Relaxed point defects in Ag2CrO2 (P-3m1)

Each is one defect in a periodic cell, named by the atoms that it adds and removes. Nearby atoms may have rearranged, and its site needn't be the most stable one. Unless it was free, the lattice is the bulk crystal's, which may come from another functional.

One O vacancy (Ag24Cr12O23, net moment 34.7 μB), relaxed in r2SCAN:
59
Lattice="8.8273 5.0964 0 -8.8273 5.0964 0 29.4242 0 8.6871" pbc="T T T"
Cr -1.517 2.575 0.005
Cr 1.517 2.575 0.005
Cr 4.424 2.551 0.032
Cr -5.884 5.096 0.037
Cr -2.95 5.104 0.032
Cr 0 5.097 0.037
Cr 2.95 5.104 0.034
Cr 5.884 5.096 0.037
Cr -1.474 7.634 0.032
Cr 1.474 7.634 0.034
Cr 4.403 7.648 0.034
Cr 0 10.14 0.005
O 2.947 1.704 1.027
O 5.885 1.699 1.025
O -1.478 4.248 1.027
O 1.477 4.248 1.029
O 4.418 4.248 1.026
O 7.358 4.241 1.027
O 10.296 4.242 1.029
O -0.001 6.79 1.026
O 2.942 6.795 1.03
O 5.881 6.8 1.029
O 4.41 9.347 1.026
Ag 8.827 1.693 3.245
Ag 11.77 1.699 3.25
Ag 4.419 4.249 3.245
Ag 16.192 4.232 3.244
Ag 7.365 4.262 3.244
Ag 10.29 4.263 3.246
Ag 13.237 4.25 3.245
Ag 5.903 6.794 3.246
Ag 8.827 6.795 3.187
Ag 11.752 6.795 3.244
Ag 14.712 6.795 3.247
Ag 10.288 9.328 3.246
Ag 19.137 0.842 5.501
Ag 14.707 3.4 5.488
Ag 17.656 3.411 5.501
Ag 20.601 3.401 5.488
Ag 23.538 3.397 5.502
Ag 13.241 5.945 5.502
Ag 16.184 5.947 5.502
Ag 19.131 5.948 5.51
Ag 22.064 5.949 5.51
Ag 24.999 5.94 5.501
Ag 17.655 8.489 5.488
Ag 20.597 8.489 5.51
O 25.015 0.855 7.725
O 20.598 3.391 7.716
O 23.533 3.399 7.725
O 26.475 3.4 7.716
O 27.951 5.941 7.716
O 30.898 5.939 7.725
O 25.007 5.951 7.716
O 23.545 8.498 7.716
O 26.488 8.495 7.716
O 29.425 3.363 7.766
O 19.156 5.963 7.766
O 22.038 5.963 7.766
